Relaxed point defects in Ba4Pt2HfTiO12 (P63mc)

Each is one defect in a periodic cell, named by the atoms that it adds and removes. Nearby atoms may have rearranged, and its site needn't be the most stable one. Unless it was free, the lattice is the bulk crystal's, which may come from another functional.

K in place of one Ba atom (Ba23Hf6KO72Pt12Ti6, charge +1), loosely relaxed in r2SCAN+rVV10:
120
Lattice="8.6123 4.9723 0 0 9.9446 0 0 0 19.1542" pbc="T T T"
Hf 0.002 3.321 1.065
Hf 5.744 3.318 1.083
Hf 2.872 8.289 1.083
O 0.003 1.665 2.285
O 1.438 4.143 2.29
O 4.304 4.155 2.283
O 7.181 4.15 2.291
O 2.869 6.632 2.287
O 1.432 9.124 2.286
O 4.31 9.122 2.283
O 7.177 9.118 2.283
O 5.748 11.605 2.282
Ba 2.877 1.661 2.422
Ba 0.002 6.641 2.424
Ba 5.739 6.632 2.421
Pt 0.001 0.013 3.416
Pt 2.867 4.978 3.412
Pt 5.745 9.951 3.405
Ba 0.002 3.313 4.687
O 1.315 0.78 4.777
O 2.881 3.461 4.773
O 1.551 5.726 4.784
O 4.173 5.749 4.78
O 7.304 5.752 4.78
Ba 2.863 8.291 4.77
O 5.731 8.434 4.765
O 0.001 8.454 4.789
O 4.437 10.721 4.771
O 7.062 10.706 4.774
Ba 5.755 13.266 4.772
Pt 0.004 0.029 6.144
Pt 2.889 4.977 6.129
Pt 5.727 9.953 6.118
Ba 5.712 6.596 6.992
Ba 0.005 6.712 7
Ba 2.92 11.565 6.979
O 4.371 4.139 7.21
O 2.88 6.673 7.249
O 7.145 9.047 7.218
O 1.473 9.089 7.237
O 4.252 9.106 7.204
O 5.749 11.643 7.246
O 7.149 14.058 7.236
O 0.019 1.737 7.253
O 1.497 4.055 7.26
Ti 8.608 8.446 8.171
Ti 5.731 3.329 8.4
Ti 2.887 8.303 8.394
O 8.609 10.06 9.272
O 2.841 9.985 9.447
O 4.209 2.542 9.454
Ba 2.902 5.02 9.517
O 5.766 4.995 9.457
O 1.535 7.511 9.535
O 4.409 7.521 9.457
Ba 0 9.846 9.517
Ba 5.742 9.98 9.508
O 7.08 12.481 9.544
O 7.685 7.5 9.725
O 0.598 2.518 9.825
Hf 0.004 6.581 10.679
Hf 5.751 6.59 10.776
Hf 2.907 11.54 10.791
O 2.866 3.306 11.826
O 1.462 5.786 11.82
O 4.296 5.778 11.82
O 4.348 10.755 11.819
O 7.167 10.756 11.833
O 7.16 5.71 11.881
O 0.003 8.252 11.881
O 5.721 8.272 11.861
O 1.488 10.672 11.891
Ba 2.855 8.245 12.111
Ba 5.772 13.236 12.107
K 8.604 8.286 12.297
Pt 2.863 4.945 12.979
Pt 0.011 9.917 13.011
Pt 5.762 9.919 12.992
O 4.187 4.201 14.339
O 2.885 6.474 14.328
O 4.43 9.181 14.348
O 5.746 11.453 14.339
O 0.009 1.485 14.378
Ba 2.84 1.658 14.425
O 1.581 4.213 14.358
Ba 0.005 6.591 14.379
Ba 5.777 6.628 14.416
O 1.322 9.164 14.374
O 7.036 9.185 14.367
O 7.301 14.139 14.368
Pt 2.884 4.97 15.706
Pt 0.004 9.93 15.727
Pt 5.736 9.945 15.715
Ba 0.002 3.315 16.631
Ba 2.872 8.28 16.634
Ba 5.743 13.255 16.633
O 2.87 3.275 16.809
O 1.409 5.819 16.807
O 4.353 5.826 16.811
O 7.146 5.819 16.819
O 5.737 8.247 16.811
O 1.473 10.793 16.817
O 4.266 10.798 16.819
O 7.212 10.792 16.809
O 8.611 13.204 16.826
Ti 0.001 6.639 17.955
Ti 5.742 6.626 17.964
Ti 2.873 11.599 17.967
Ba 0.002 0.001 19.077
O 1.476 2.467 19.077
O 4.268 2.468 19.08
O 0.004 5.018 19.074
Ba 2.872 4.975 19.068
O 5.744 5.022 19.081
O 1.399 7.437 19.079
O 4.348 7.437 19.08
O 7.141 7.44 19.074
Ba 5.745 9.947 19.07
O 2.872 9.994 19.082
O 7.217 12.409 19.081

K in place of one Ba atom (Ba55Hf14KO168Pt28Ti14, charge -1), loosely relaxed in r2SCAN+rVV10:
280
Lattice="-11.483 -9.9446 0 -14.3538 4.9723 0 0 0 -19.1542" pbc="T T T"
Hf -17.229 -6.63 -18.059
Hf -11.487 -6.629 -18.06
Hf -20.099 -1.656 -18.058
Hf -14.356 -1.656 -18.057
Hf -8.616 -1.656 -18.057
Hf -2.874 -1.656 -18.058
Hf -11.486 3.316 -18.059
O -11.487 -8.292 -16.868
O -21.53 -5.799 -16.866
O -18.668 -5.799 -16.866
O -15.791 -5.798 -16.868
O -12.926 -5.798 -16.868
O -10.047 -5.798 -16.867
O -7.183 -5.798 -16.867
O -20.098 -3.319 -16.866
O -14.357 -3.318 -16.867
O -8.616 -3.317 -16.867
O -18.66 -0.826 -16.864
O -15.797 -0.825 -16.865
O -12.918 -0.825 -16.865
O -10.055 -0.824 -16.866
O -7.177 -0.825 -16.866
O -4.314 -0.825 -16.865
O -1.435 -0.827 -16.867
O -17.228 1.655 -16.864
O -11.486 1.654 -16.866
O -5.746 1.654 -16.866
O -12.925 4.146 -16.868
Ba -14.356 -8.286 -16.685
Ba -22.971 -3.314 -16.685
Ba -17.229 -3.314 -16.683
Ba -11.487 -3.315 -16.684
Ba -5.744 -3.314 -16.683
Ba -14.357 1.658 -16.683
Ba -8.616 1.659 -16.682
Pt -20.099 -4.972 -15.733
Pt -14.359 -4.971 -15.735
Pt -8.614 -4.971 -15.735
Pt -17.228 0.001 -15.732
Pt -11.486 0.002 -15.732
Pt -5.745 0.001 -15.733
Pt -0.003 -0.001 -15.736
O -12.802 -9.188 -14.378
O -20.1 -6.49 -14.374
O -14.36 -6.49 -14.377
O -8.614 -6.489 -14.377
O -24.525 -4.215 -14.377
O -21.414 -4.212 -14.376
O -18.784 -4.212 -14.374
O -15.677 -4.21 -14.379
O -13.044 -4.211 -14.377
O -9.929 -4.21 -14.377
O -7.296 -4.209 -14.379
O -17.229 -1.518 -14.373
O -11.487 -1.518 -14.374
O -5.745 -1.518 -14.373
O -18.543 0.761 -14.373
O -15.912 0.761 -14.373
O -12.802 0.761 -14.374
O -10.171 0.761 -14.373
O -7.06 0.761 -14.374
O -4.43 0.761 -14.375
O -14.358 3.449 -14.379
Ba -17.227 -6.629 -14.333
Ba -11.486 -6.629 -14.326
Ba -20.1 -1.657 -14.332
Ba -14.356 -1.658 -14.333
Ba -8.617 -1.657 -14.332
Ba -2.874 -1.655 -14.333
Ba -11.487 3.317 -14.333
Pt -20.1 -4.971 -13.011
Pt -14.36 -4.971 -13.014
Pt -8.613 -4.97 -13.014
Pt -17.228 0.001 -13.01
Pt -11.487 0.001 -13.01
Pt -5.745 0.002 -13.011
Pt -0.004 -0.002 -13.015
Ba -14.351 -8.282 -12.08
Ba -22.978 -3.309 -12.08
Ba -17.228 -3.315 -12.087
Ba -11.488 -3.323 -12.08
Ba -5.747 -3.315 -12.086
Ba -14.357 1.66 -12.086
Ba -8.616 1.659 -12.088
O -11.487 -8.245 -11.929
O -21.571 -5.822 -11.915
O -18.627 -5.82 -11.913
O -15.83 -5.819 -11.915
O -12.886 -5.822 -11.927
O -10.088 -5.822 -11.929
O -7.144 -5.82 -11.913
O -20.097 -3.272 -11.916
O -14.359 -3.273 -11.915
O -8.615 -3.272 -11.914
O -15.757 -0.85 -11.913
O -1.475 -0.85 -11.915
O -18.701 -0.849 -11.914
O -12.961 -0.848 -11.915
O -10.014 -0.847 -11.914
O -7.217 -0.85 -11.915
O -4.274 -0.85 -11.915
O -17.228 1.701 -11.913
O -11.488 1.701 -11.914
O -5.747 1.702 -11.915
O -12.888 4.123 -11.914
Ti -17.223 -6.627 -10.749
Ti -11.488 -6.629 -10.739
Ti -20.105 -1.66 -10.749
Ti -14.355 -1.662 -10.749
Ti -8.619 -1.66 -10.749
Ti -2.873 -1.651 -10.749
Ti -11.49 3.322 -10.749
O -18.628 -7.435 -9.651
O -15.832 -7.438 -9.652
O -12.901 -7.446 -9.689
O -10.072 -7.446 -9.689
O -22.967 -5.014 -9.652
O -11.487 -4.997 -9.689
O -21.496 -2.467 -9.651
O -18.7 -2.464 -9.65
O -12.959 -2.462 -9.652
O -10.016 -2.462 -9.652
O -4.273 -2.465 -9.651
O -14.359 -0.042 -9.651
O -8.615 -0.041 -9.651
O -2.878 -0.042 -9.652
O -10.089 2.508 -9.651
Ba -11.488 -9.926 -9.637
Ba -20.108 -4.965 -9.645
O -17.227 -5.013 -9.648
Ba -14.343 -4.98 -9.637
Ba -8.632 -4.981 -9.638
O -15.756 -2.465 -9.649
O -7.218 -2.465 -9.649
O -20.1 -0.043 -9.649
Ba -17.229 0 -9.65
Ba -11.488 -0.009 -9.646
Ba -5.736 0.006 -9.646
O -15.831 2.509 -9.649
O -12.887 2.509 -9.649
Hf -14.33 -8.27 -8.463
Hf -22.998 -3.299 -8.463
Hf -17.226 -3.315 -8.477
Hf -11.487 -3.346 -8.464
Hf -5.747 -3.316 -8.479
Hf -14.358 1.66 -8.479
Hf -8.616 1.659 -8.48
O -12.936 -9.153 -7.288
O -20.1 -6.625 -7.288
O -14.398 -6.621 -7.289
O -8.576 -6.622 -7.288
O -24.392 -4.181 -7.289
O -21.529 -4.147 -7.293
O -18.667 -4.146 -7.288
O -15.791 -4.145 -7.285
O -12.949 -4.112 -7.29
O -10.026 -4.113 -7.288
O -7.184 -4.144 -7.286
O -17.226 -1.651 -7.289
O -5.748 -1.653 -7.289
O -11.488 -1.65 -7.294
O -18.661 0.825 -7.289
O -15.799 0.829 -7.289
O -12.918 0.828 -7.289
O -10.054 0.826 -7.29
O -7.177 0.828 -7.289
O -4.316 0.826 -7.294
O -14.358 3.318 -7.285
Ba -17.221 -6.634 -7.109
K -11.487 -6.628 -7.078
Ba -20.107 -1.663 -7.109
Ba -14.349 -1.66 -7.11
Ba -8.625 -1.661 -7.11
Ba -2.876 -1.647 -7.11
Ba -11.487 3.325 -7.11
Pt -11.487 -9.939 -6.158
Pt -20.099 -4.972 -6.156
Pt -14.353 -4.974 -6.157
Pt -8.621 -4.975 -6.158
Pt -17.228 0.001 -6.157
Pt -11.486 0 -6.158
Pt -5.745 0.001 -6.158
O -11.487 -8.438 -4.779
Ba -14.326 -8.268 -4.799
O -21.415 -5.729 -4.796
O -18.784 -5.732 -4.793
O -15.671 -5.733 -4.79
O -13.053 -5.724 -4.779
O -9.92 -5.725 -4.777
O -7.302 -5.732 -4.792
O -20.102 -3.454 -4.796
O -14.354 -3.452 -4.791
O -8.618 -3.453 -4.791
Ba -11.487 -3.351 -4.8
Ba -23.002 -3.296 -4.799
Ba -17.226 -3.316 -4.765
Ba -5.748 -3.315 -4.765
O -18.543 -0.757 -4.795
O -15.914 -0.759 -4.795
O -12.799 -0.761 -4.797
O -10.173 -0.761 -4.798
O -7.061 -0.758 -4.794
O -4.43 -0.755 -4.798
O -1.32 -0.757 -4.791
O -17.227 1.519 -4.795
O -11.486 1.519 -4.795
O -5.742 1.519 -4.798
Ba -14.356 1.66 -4.765
Ba -8.616 1.658 -4.768
O -13.042 4.215 -4.792
Pt -20.102 -4.971 -3.435
Pt -14.359 -4.969 -3.43
Pt -8.613 -4.97 -3.429
Pt -17.228 0.001 -3.434
Pt -11.486 -0.002 -3.437
Pt -5.743 0.003 -3.437
Pt -0.003 -0.002 -3.43
Ba -17.223 -6.631 -2.527
Ba -11.486 -6.629 -2.54
Ba -20.102 -1.658 -2.527
Ba -14.352 -1.66 -2.527
Ba -8.618 -1.66 -2.528
Ba -2.873 -1.652 -2.527
Ba -11.487 3.32 -2.527
O -12.956 -9.097 -2.33
O -20.1 -6.672 -2.336
O -14.358 -6.669 -2.331
O -8.614 -6.668 -2.33
O -24.37 -4.123 -2.331
O -21.57 -4.122 -2.334
O -18.63 -4.121 -2.334
O -15.836 -4.118 -2.327
O -12.887 -4.121 -2.331
O -10.083 -4.122 -2.33
O -7.136 -4.116 -2.328
O -17.229 -1.697 -2.334
O -11.485 -1.699 -2.335
O -5.744 -1.695 -2.334
O -15.756 0.849 -2.334
O -12.955 0.847 -2.334
O -10.014 0.849 -2.337
O -18.697 0.852 -2.333
O -7.216 0.85 -2.336
O -4.273 0.851 -2.335
O -14.356 3.265 -2.328
Ti -14.357 -8.286 -1.186
Ti -22.97 -3.314 -1.185
Ti -17.228 -3.313 -1.179
Ti -11.484 -3.314 -1.185
Ti -5.745 -3.312 -1.18
Ti -14.356 1.657 -1.18
Ti -8.616 1.656 -1.181
O -15.756 -7.48 -0.072
O -12.961 -7.48 -0.072
O -10.012 -7.48 -0.071
Ba -20.099 -4.972 -0.075
Ba -14.355 -4.972 -0.074
Ba -8.617 -4.972 -0.074
O -22.968 -4.929 -0.072
O -17.23 -4.928 -0.07
O -11.486 -4.926 -0.071
O -5.744 -4.926 -0.069
O -21.57 -2.507 -0.072
O -18.626 -2.506 -0.07
O -15.831 -2.506 -0.069
O -12.883 -2.506 -0.071
O -10.087 -2.505 -0.072
O -7.141 -2.505 -0.069
O -4.346 -2.506 -0.071
Ba -17.228 0.001 -0.074
O -14.356 0.043 -0.07
Ba -11.486 0 -0.074
O -8.616 0.044 -0.072
Ba -5.744 0.001 -0.074
O -2.875 0.043 -0.072
Ba -0.003 0.002 -0.075
O -15.754 2.463 -0.069
O -12.958 2.463 -0.07
O -10.012 2.464 -0.072
O -7.219 2.464 -0.072
